Relaxed structures: P4/nmm BiOBr(001) on Pa-3 MgSe2(100)

5 cells of BiOBr(001) on 2 of MgSe2(100), with [2-10] along [011]; the film is strained by +3.8% and +3.8% in the plane and −5.2% along its normal. The learned potential PET-MAD placed the film on the substrate, for up to three pairs of terminations. DFT then relaxed up to 6 Å on each side of the interface, with the rest of the substrate held and the rest of the film rigid, and the same atoms of each slab alone.

The interface (30 Bi, 30 Br, 24 Mg, 30 O and 48 Se atoms), relaxed in r2SCAN+rVV10:
162
Lattice="6.4411 6.4411 0 -6.4411 6.4411 0 0 0 56" pbc="T T F"
Se -0.71 0.814 7.388
Se -2.513 4.031 7.384
Se 3.928 4.031 7.384
Se -0.71 7.255 7.388
Mg -0.119 3.251 8.314
Mg -3.104 6.468 8.314
Mg 3.337 6.468 8.314
Mg -0.119 9.692 8.314
Se 2.534 2.607 8.705
Se -5.755 5.831 8.708
Se 0.686 5.831 8.708
Se 2.534 9.049 8.705
Se -0.709 2.509 10.739
Se -2.512 5.727 10.74
Se 3.929 5.727 10.74
Se -0.709 8.95 10.739
Mg 3.185 3.2 11.331
Mg -6.407 6.424 11.334
Mg 0.034 6.424 11.334
Mg 3.185 9.642 11.331
Se 0.686 3.907 12.059
Se -3.907 7.127 12.059
Se 2.534 7.127 12.059
Se 0.686 10.348 12.059
Se -0.686 0.686 13.907
Se -2.534 3.907 13.907
Se 3.907 3.907 13.907
Se -0.686 7.127 13.907
Mg 0 3.22 14.593
Mg -3.22 6.441 14.593
Mg 3.22 6.441 14.593
Mg 0 9.662 14.593
Se 2.534 2.534 15.279
Se -5.755 5.755 15.279
Se 0.686 5.755 15.279
Se 2.534 8.976 15.279
Se -0.686 2.534 17.128
Se -2.534 5.755 17.128
Se 3.907 5.755 17.128
Se -0.686 8.976 17.128
Mg 0 0 17.814
Mg -3.22 3.22 17.814
Mg 3.22 3.22 17.814
Mg 0 6.441 17.814
Se 0.686 3.907 18.5
Se -3.907 7.127 18.5
Se 2.534 7.127 18.5
Se 0.686 10.348 18.5
Se -0.69 0.697 20.339
Se -2.527 3.912 20.335
Se 3.905 3.925 20.323
Se -0.691 7.141 20.32
Mg -0.032 9.658 21.045
Mg -0.036 3.207 21.089
Mg -3.184 6.426 21.057
Mg 3.248 6.436 21.074
Se -3.919 8.961 21.647
Se -5.736 5.746 21.665
Se 0.692 5.754 21.666
Se 2.516 8.978 21.676
Se -0.705 9.056 23.637
Se -0.686 2.614 23.733
Se -2.538 5.803 23.677
Se 3.929 5.859 23.684
Mg 3.142 3.271 24.069
Mg -6.315 6.476 24.116
Mg 0.094 6.524 24.086
Mg 3.071 9.72 24.125
Se 0.778 4.096 24.902
Se -3.908 7.268 24.959
Se 2.5 7.264 24.987
Se 0.627 10.437 25.058
Br 4.519 6.382 27.834
Br 0.349 7.654 27.816
Br -0.99 3.806 27.884
Br -4.615 5.127 27.938
Br -3.321 9.13 27.862
Bi -0.851 10.284 29.343
Bi 0.421 1.226 29.394
Bi 1.765 5.126 29.382
Bi -2.083 6.425 29.369
Bi 3.087 9.058 29.381
O 1.116 3.231 30.545
O 3.698 4.503 30.538
O -0.183 5.768 30.542
O 2.403 7.03 30.543
O -1.464 8.358 30.549
O -1.458 1.901 30.557
O -2.751 4.47 30.57
O -4.037 7.076 30.56
O 1.121 9.633 30.557
O -0.164 12.23 30.561
Bi -0.79 3.865 31.747
Bi -4.697 5.128 31.742
Bi 4.299 6.412 31.745
Bi 0.487 7.744 31.725
Bi -3.405 8.961 31.732
Br 0.476 1.266 33.202
Br 1.764 5.131 33.202
Br -2.101 6.419 33.202
Br 3.052 8.995 33.202
Br -0.813 10.284 33.202
Br -0.814 3.841 35.606
Br -4.679 5.129 35.606
Br 4.338 6.417 35.606
Br 0.474 7.706 35.606
Br -3.391 8.994 35.606
Bi 0.468 1.266 37.082
Bi 1.756 5.131 37.082
Bi -2.108 6.419 37.082
Bi 3.045 8.995 37.082
Bi -0.82 10.284 37.082
O -1.46 1.911 38.272
O 1.116 3.196 38.268
O -2.749 4.484 38.268
O 3.693 4.487 38.272
O -0.172 5.775 38.272
O -4.037 7.063 38.272
O 2.404 7.061 38.268
O -1.461 8.349 38.268
O 1.116 9.64 38.272
O -0.172 12.214 38.268
Bi -0.819 3.841 39.458
Bi -4.684 5.13 39.458
Bi 4.334 6.418 39.458
Bi 0.469 7.706 39.458
Bi -3.396 8.994 39.458
Br 0.476 1.266 40.927
Br 1.764 5.131 40.927
Br -2.101 6.419 40.927
Br 3.052 8.995 40.927
Br -0.813 10.284 40.927
Br -0.814 3.841 43.332
Br -4.679 5.129 43.332
Br 4.338 6.417 43.332
Br 0.474 7.706 43.332
Br -3.391 8.994 43.332
Bi 0.436 1.269 44.803
Bi 1.724 5.133 44.803
Bi -2.14 6.421 44.803
Bi 3.013 8.998 44.803
Bi -0.852 10.286 44.803
O -1.473 1.914 45.989
O 1.101 3.199 45.985
O -2.764 4.487 45.985
O 3.68 4.49 45.989
O -0.185 5.779 45.989
O -4.05 7.067 45.989
O 2.389 7.064 45.985
O -1.476 8.352 45.985
O 1.103 9.643 45.989
O -0.188 12.216 45.985
Bi -0.857 3.834 47.166
Bi -4.722 5.123 47.166
Bi 4.295 6.411 47.166
Bi 0.431 7.699 47.166
Bi -3.434 8.987 47.166
Br 0.482 1.28 48.688
Br 1.77 5.144 48.688
Br -2.094 6.433 48.688
Br 3.059 9.009 48.688
Br -0.806 10.297 48.688

The strained slab of P4/nmm BiOBr(001) alone (30 Bi, 30 Br and 30 O atoms), relaxed in r2SCAN+rVV10:
90
Lattice="6.4411 6.4411 0 -6.4411 6.4411 0 0 0 34.56" pbc="T T F"
Br -0.773 3.859 6.855
Br -4.637 5.144 6.854
Br 4.38 6.431 6.856
Br 0.515 7.717 6.854
Br -3.349 9.016 6.851
Bi 0.37 1.207 8.386
Bi 1.661 5.072 8.387
Bi -2.205 6.361 8.385
Bi 2.946 8.939 8.384
Bi -0.919 10.225 8.386
O -1.489 1.883 9.567
O 1.088 3.181 9.566
O -2.777 4.469 9.563
O 3.663 4.46 9.569
O -0.2 5.75 9.566
O -4.065 7.036 9.568
O 2.376 7.045 9.566
O -1.488 8.332 9.566
O 1.088 9.613 9.567
O -0.2 12.197 9.565
Bi -0.901 3.804 10.752
Bi -4.765 5.092 10.752
Bi 4.253 6.381 10.752
Bi 0.389 7.67 10.753
Bi -3.476 8.954 10.752
Br 0.481 1.25 12.222
Br 1.769 5.115 12.222
Br -2.095 6.403 12.222
Br 3.057 8.98 12.222
Br -0.807 10.268 12.222
Br -0.809 3.825 14.626
Br -4.673 5.114 14.626
Br 4.344 6.402 14.626
Br 0.479 7.69 14.626
Br -3.385 8.978 14.626
Bi 0.474 1.25 16.102
Bi 1.762 5.115 16.102
Bi -2.103 6.403 16.102
Bi 3.05 8.98 16.102
Bi -0.814 10.268 16.102
O -1.455 1.895 17.292
O 1.121 3.181 17.289
O -2.743 4.469 17.289
O 3.698 4.471 17.292
O -0.167 5.76 17.292
O -4.031 7.048 17.292
O 2.409 7.045 17.289
O -1.455 8.334 17.289
O 1.122 9.624 17.292
O -0.167 12.198 17.289
Bi -0.814 3.826 18.478
Bi -4.678 5.114 18.478
Bi 4.339 6.402 18.478
Bi 0.475 7.69 18.478
Bi -3.39 8.979 18.478
Br 0.481 1.25 19.948
Br 1.769 5.115 19.948
Br -2.095 6.403 19.948
Br 3.057 8.98 19.948
Br -0.807 10.268 19.948
Br -0.809 3.825 22.352
Br -4.673 5.114 22.352
Br 4.344 6.402 22.352
Br 0.479 7.69 22.352
Br -3.385 8.978 22.352
Bi 0.442 1.253 23.823
Bi 1.73 5.118 23.823
Bi -2.135 6.406 23.823
Bi 3.018 8.982 23.823
Bi -0.847 10.271 23.823
O -1.468 1.898 25.009
O 1.106 3.183 25.005
O -2.758 4.472 25.005
O 3.685 4.475 25.009
O -0.18 5.763 25.009
O 2.394 7.048 25.005
O -4.044 7.051 25.009
O -1.47 8.336 25.005
O 1.109 9.628 25.009
O -0.182 12.201 25.005
Bi -0.852 3.819 26.186
Bi -4.717 5.107 26.186
Bi 4.301 6.395 26.186
Bi 0.436 7.683 26.186
Bi -3.428 8.972 26.186
Br 0.488 1.264 27.709
Br 1.776 5.129 27.709
Br -2.089 6.417 27.709
Br 3.064 8.993 27.709
Br -0.8 10.282 27.709
